Relaxed crystal structures

LiNi2As2 (I4/mmm), relaxed in r2SCAN:
{"group": "I4/mmm", "cell": {"a": 3.913, "c": 9.9}, "sites": [["Li", "2a", 0, 0, 0], ["Ni", "4d", 0, 0.5, 0.25], ["As", "4e", 0, 0, 0.375]]}

NaNi2As2 (I4/mmm), relaxed in r2SCAN:
{"group": "I4/mmm", "cell": {"a": 3.997, "c": 10.047}, "sites": [["Na", "2a", 0, 0, 0], ["Ni", "4d", 0, 0.5, 0.25], ["As", "4e", 0, 0, 0.3692]]}

CaRh2As2 (I4/mmm), relaxed in r2SCAN:
{"group": "I4/mmm", "cell": {"a": 4.145, "c": 10.401}, "sites": [["Ca", "2a", 0, 0, 0], ["Rh", "4d", 0, 0.5, 0.25], ["As", "4e", 0, 0, 0.377]]}

LiCo2As2 (I4/mmm), relaxed in r2SCAN:
{"group": "I4/mmm", "cell": {"a": 3.827, "c": 10.109}, "sites": [["Li", "2a", 0, 0, 0], ["Co", "4d", 0, 0.5, 0.25], ["As", "4e", 0, 0, 0.3731]]}
